Relaxed surfaces of SrZnSb2 (Pnma)

Miller indices refer to the conventional cell with roughly a = 23.1 Å, b = 4.4 Å, c = 4.5 Å. A slab's termination, or an adsorbate's site, needn't be the most stable one. Unless it was free, the lattice is the bulk crystal's, which may come from another functional.

A (501) slab (32 Sb, 16 Sr and 16 Zn atoms), relaxed in r2SCAN+rVV10 with the first 26 atoms held:
64
Lattice="4.3807 0 0 0 31.7551 0 0 0 27.9493" pbc="T T F"
Sb 1.095 0.407 11.716
Sb 3.286 16.328 11.674
Sr 1.095 28.718 11.925
Sb 1.095 22.267 12.023
Zn 3.286 8.969 12.31
Zn 1.095 24.99 12.465
Sb 3.286 11.692 12.752
Sr 3.286 5.241 12.85
Sb 3.286 1.797 13.059
Sb 1.095 17.631 13.101
Sr 1.095 14.24 13.364
Sb 1.095 7.788 13.461
Zn 1.095 10.509 13.901
Zn 3.286 26.537 14.049
Sb 3.286 29.258 14.489
Sr 3.286 22.806 14.585
Sb 3.286 19.415 14.848
Sb 1.095 3.494 14.891
Sr 1.095 0.05 15.099
Sb 1.095 25.354 15.197
Zn 3.286 12.056 15.484
Zn 1.095 28.077 15.639
Sb 3.286 14.779 15.926
Sr 3.286 8.328 16.024
Sb 3.286 4.884 16.233
Sb 1.095 20.718 16.276
Zn 3.286 20.601 7.989
Sb 3.286 23.23 8.036
Sb 3.286 13.381 8.275
Sr 3.286 16.726 8.41
Sb 1.095 28.989 8.482
Sb 1.095 19.314 8.618
Sr 1.095 25.611 8.934
Zn 1.095 22.109 9.264
Zn 3.286 6.063 9.47
Sb 3.286 8.682 9.519
Sb 3.286 30.428 9.648
Sr 3.286 2.186 9.806
Sb 1.095 14.523 9.854
Sb 1.095 4.747 10.076
Sr 1.095 11.211 10.104
Zn 1.095 7.596 10.711
Zn 3.286 23.42 10.828
Sb 3.286 26.165 11.331
Sr 3.286 19.718 11.436
Sr 1.095 17.328 16.513
Sb 1.095 10.881 16.618
Zn 1.095 13.626 17.121
Zn 3.286 29.45 17.238
Sr 3.286 25.835 17.846
Sb 3.286 0.544 17.873
Sr 1.095 3.105 18.143
Sb 3.286 22.523 18.095
Sb 1.095 6.618 18.301
Sb 1.095 28.364 18.43
Zn 1.095 30.983 18.479
Zn 3.286 14.937 18.685
Sr 3.286 11.435 19.015
Sb 3.286 17.732 19.331
Sb 3.286 8.057 19.468
Sr 1.095 20.32 19.539
Sb 1.095 23.665 19.674
Sb 1.095 13.816 19.913
Zn 1.095 16.445 19.961

A (311) slab (32 Sb, 16 Sr and 16 Zn atoms), relaxed in r2SCAN+rVV10 with the first 26 atoms held:
64
Lattice="6.2288 0 0 3.0142 24.607 0 0 0 26.9789" pbc="T T F"
Zn 1.699 13.399 11.396
Zn 4.813 13.404 11.398
Sr 6.386 9.993 11.68
Sb 3.157 2.678 11.886
Sb 4.671 6.992 11.945
Sb 1.758 6.973 12.152
Sb 3.272 11.288 12.212
Sr 6.272 3.972 12.418
Zn 1.616 0.561 12.699
Zn 4.73 0.566 12.701
Sr 3.091 21.761 12.986
Sb 4.638 18.761 13.409
Sb 6.386 14.334 13.462
Sb 6.205 23.056 13.517
Sb 7.953 18.629 13.57
Sr 3.271 15.63 13.993
Zn 1.732 12.222 14.279
Zn 4.847 12.217 14.277
Sr 3.305 8.811 14.561
Sb 6.305 1.495 14.767
Sb 1.59 5.81 14.826
Sb 4.905 5.791 15.033
Sb 6.42 10.106 15.093
Sr 3.191 2.79 15.299
Zn 4.663 23.991 15.582
Zn 7.778 23.986 15.58
Sb 6.741 18.823 7.435
Sb 6.488 15.986 7.562
Sr 3.502 17.547 8.148
Zn 2.114 14.289 8.455
Zn 4.562 14.306 8.525
Sb 6.29 3.695 8.885
Sr 3.279 11.08 8.923
Sb 4.929 8.044 9.287
Sb 6.412 12.457 9.313
Sb 1.552 8.022 9.411
Sr 3.186 5.057 9.481
Zn 1.388 1.824 10.037
Zn 4.928 1.844 10.034
Sb 7.473 19.791 10.099
Sr 6.112 22.788 10.223
Sb 3.035 24.159 10.532
Sb 4.605 19.68 10.681
Sb 3.278 15.525 10.797
Sr 6.394 16.747 11.016
Sr 6.197 20.643 15.963
Sb 3.084 21.865 16.182
Sb 7.986 17.711 16.298
Sb 3.328 13.231 16.447
Sr 6.479 14.602 16.756
Zn 4.649 10.939 16.945
Zn 1.96 10.959 16.941
Sb 5.118 17.6 16.88
Sr 6.391 7.726 17.498
Sb 1.796 4.761 17.568
Sb 3.165 0.326 17.666
Sb 4.648 4.739 17.691
Sr 6.298 1.704 18.056
Sb 3.287 9.088 18.094
Zn 4.248 23.102 18.524
Zn 8.029 23.084 18.453
Sr 2.861 19.843 18.831
Sb 6.103 21.404 19.417
Sb 5.85 18.567 19.544

A (211) slab (32 Sb, 16 Sr and 16 Zn atoms), relaxed in r2SCAN+rVV10 with the first 22 atoms held:
64
Lattice="6.2288 0 0 -0.0668 23.6011 0 0 0 27.4314" pbc="T T F"
Sr 3.124 6.392 11.541
Sr 0.124 18.154 11.682
Zn 1.582 3.046 12.239
Zn 4.697 3.041 12.237
Zn 1.699 14.802 12.381
Zn 4.813 14.807 12.382
Sr 3.091 23.295 12.937
Sr 0.157 11.456 13.078
Sb 0.043 1.044 13.306
Sb 3.272 12.806 13.448
Sb 4.671 8.51 13.708
Sb 4.638 20.369 13.724
Sb 1.758 8.516 13.915
Sb 1.724 20.258 13.899
Sb 3.157 4.22 14.175
Sb 0.157 15.982 14.317
Sr 0.043 5.57 14.545
Sr 3.271 17.333 14.685
Zn 1.616 2.219 15.241
Zn 4.73 2.224 15.242
Zn 1.732 13.985 15.386
Zn 4.847 13.98 15.384
Sb 4.607 10.047 7.754
Sb 0.497 19.813 7.829
Sb 3.145 5.637 8.042
Sb 1.776 10.023 7.951
Sb 0.241 17.017 8.283
Sr 0.041 7.021 8.421
Sr 3.474 18.595 8.686
Zn 1.791 3.938 9.407
Zn 4.463 3.922 9.419
Zn 2.087 15.457 9.39
Zn 4.564 15.47 9.452
Sr 3.275 12.379 9.931
Sr 6.187 0.394 10.062
Sb 3.107 1.748 10.216
Sb 0.173 13.674 10.421
Sb 1.269 21.03 10.375
Sb 4.85 9.353 10.491
Sb 1.506 9.317 10.669
Sb 4.622 20.987 10.912
Sb 0.016 4.983 11.133
Sb 3.26 16.878 11.564
Sr 3.259 10.597 16.008
Sr -0.035 22.538 16.027
Sb 3.152 0.187 16.091
Sb 0.168 12.051 16.438
Sb 4.869 7.736 16.562
Sb 1.748 19.661 16.721
Sb 1.538 7.682 16.758
Sb 0.015 3.398 17.205
Sb 5.105 19.627 17.306
Sr 3.143 4.723 17.413
Sb 3.316 15.203 17.474
Sr 0.246 16.654 17.552
Zn 1.863 1.644 18.226
Zn 1.963 13.002 18.196
Zn 4.612 12.983 18.209
Zn 4.314 1.663 18.288
Sr 0.137 9.924 18.824
Sr 2.86 22.07 18.955
Sb 6.173 0.099 19.389
Sb 3.268 11.213 19.533
Sb 5.85 20.895 19.838

A (211) slab (32 Sb, 16 Sr and 16 Zn atoms), relaxed in r2SCAN+rVV10:
64
Lattice="6.2288 0 0 -0.0668 23.6011 0 0 0 27.2399" pbc="T T F"
Sb 3.844 19.145 7.598
Sb 3.64 16.322 7.976
Sb 6.055 4.751 8.121
Sb 3.843 10.702 8.413
Sr 0.598 17.852 8.414
Sr 2.934 5.967 8.462
Zn 5.531 14.78 9.049
Zn 1.576 2.997 9.124
Zn 4.34 2.992 9.139
Zn 1.719 14.779 9.081
Sr 0.608 11.579 9.58
Sr 2.9 23.38 9.847
Sb 6.092 1.086 10.114
Sb 4.366 8.516 10.127
Sb 3.63 13.107 10.077
Sb 4.388 20.354 10.155
Sb 1.526 8.461 10.729
Sb 1.548 20.157 10.717
Sb 2.981 4.214 11.297
Sr 6.105 5.503 11.418
Sb 0.432 16.095 11.366
Sr 3.497 17.31 11.399
Zn 1.323 2.237 12.169
Zn 4.641 2.249 12.172
Zn 1.91 13.996 12.169
Zn 5.167 14.034 12.189
Sr 3.474 10.6 12.603
Sr 6.057 22.385 12.601
Sb 0.388 11.911 13.038
Sb 2.993 0.275 13.132
Sb 1.579 7.648 13.461
Sb 1.572 19.577 13.513
Sb 4.857 19.407 13.727
Sb 4.916 7.735 13.779
Sb 3.503 15.108 14.107
Sb 6.108 3.471 14.202
Sr 3.022 4.783 14.637
Sr 0.372 16.599 14.638
Zn 1.329 1.349 15.051
Zn 4.586 1.386 15.07
Zn 1.855 13.133 15.068
Zn 5.173 13.146 15.071
Sr 0.391 9.879 15.822
Sr 2.932 21.674 15.84
Sb 3.515 11.168 15.943
Sb 5.997 22.889 15.874
Sb 4.97 6.922 16.511
Sb 4.881 18.827 16.523
Sb 2.13 6.867 17.112
Sb 0.403 14.296 17.126
Sb 2.041 18.63 17.085
Sb 2.866 2.276 17.163
Sr 3.529 15.604 17.393
Sr 5.887 3.804 17.66
Zn 2.156 12.391 18.101
Zn 4.919 12.386 18.115
Zn 0.965 0.603 18.19
Zn 4.777 0.603 18.159
Sb 2.653 4.68 18.827
Sr 3.562 9.416 18.778
Sr 5.831 21.132 18.826
Sb 0.441 10.631 19.119
Sb 2.789 22.662 19.263
Sb 2.585 19.839 19.642

A (311) slab (32 Sb, 16 Sr and 16 Zn atoms), relaxed in r2SCAN+rVV10 with the first 26 atoms held:
64
Lattice="6.2288 0 0 3.0142 24.607 0 0 0 27.2498" pbc="T T F"
Zn 1.549 2.926 11.394
Zn 4.663 2.931 11.396
Sr 3.024 24.125 11.681
Sb 4.571 21.126 12.104
Sb 3.124 0.814 12.212
Sb 6.319 16.699 12.157
Sb 7.886 20.994 12.265
Sr 3.205 17.994 12.688
Zn 4.78 14.582 12.972
Zn 7.894 14.587 12.974
Sr 3.238 11.176 13.256
Sb 6.238 3.86 13.462
Sb 1.524 8.175 13.521
Sb 4.839 8.156 13.728
Sb 6.353 12.47 13.788
Sr 3.124 5.155 13.994
Zn 1.582 1.749 14.277
Zn 4.697 1.744 14.275
Sr 6.172 22.943 14.562
Sb 3.238 15.517 15.038
Sb 7.719 19.943 14.985
Sb 4.805 19.811 15.146
Sb 3.057 24.238 15.093
Sr 6.352 16.812 15.569
Zn 1.699 13.399 15.853
Zn 4.813 13.404 15.855
Sb 6.243 6.03 7.517
Sb 1.467 10.503 7.795
Sb 4.854 10.436 7.964
Sr 3.139 7.389 8.081
Zn 1.343 4.186 8.706
Zn 4.916 4.188 8.715
Sr 3.146 0.498 8.994
Sb 3.191 17.757 9.15
Sb 6.249 1.897 9.255
Sb 4.732 22.081 9.401
Sb 7.633 22.117 9.508
Sr 6.288 19.065 9.74
Sr 6.321 12.432 10.341
Zn 4.541 15.892 10.295
Zn 8.094 15.888 10.307
Sb 1.708 9.432 10.403
Sb 3.122 4.998 10.541
Sb 4.589 9.381 10.569
Sb 3.212 13.624 10.826
Sr 6.242 6.466 11.079
Sb 1.708 7.136 16.249
Sr 6.336 10.115 16.194
Sb 3.142 2.751 16.419
Sb 4.585 7.086 16.467
Sb 3.237 11.336 16.457
Sr 6.258 4.175 16.686
Zn 4.504 0.462 16.946
Zn 1.82 0.45 16.956
Sr 3.104 21.858 17.506
Sb 7.982 18.83 17.714
Sb 4.632 18.837 17.846
Sb 6.352 14.345 17.945
Sb 6.194 23.229 18.139
Sr 3.233 15.624 18.285
Sr 3.24 9.293 18.911
Zn 1.926 12.38 18.883
Zn 4.551 12.383 18.888
Sb 6.355 10.458 19.529
